Relaxed structures from a DFT study of the gas-phase addition MoO2I2 + H2 → Mo(OH)2I2

They can include metastable forms and fragments. Learned potentials proposed many of the starting structures.

A free molecule (2 H, 2 I, 1 Mo and 2 O atoms, triplet), relaxed in ωB97X-D3(BJ):
7
pbc="F F F"
Mo -0.002 -0.348 0.231
I -1.453 -2.421 0.721
I -1.46 0.898 -1.497
O 1.54 -0.601 -0.771
H 1.598 -0.286 -1.685
O 0.108 0.95 1.553
H -0.331 1.807 1.449

A free molecule (2 H, 2 I, 1 Mo and 2 O atoms, singlet), relaxed in ωB97X-D3(BJ):
7
pbc="F F F"
Mo -0.21 0.206 -0.282
I -0.492 -1.849 1.243
I -2.445 0.235 -1.558
O 1.296 -0.296 -1.242
H 1.729 -1.149 -1.09
O 0.059 1.528 0.992
H 0.064 1.325 1.939
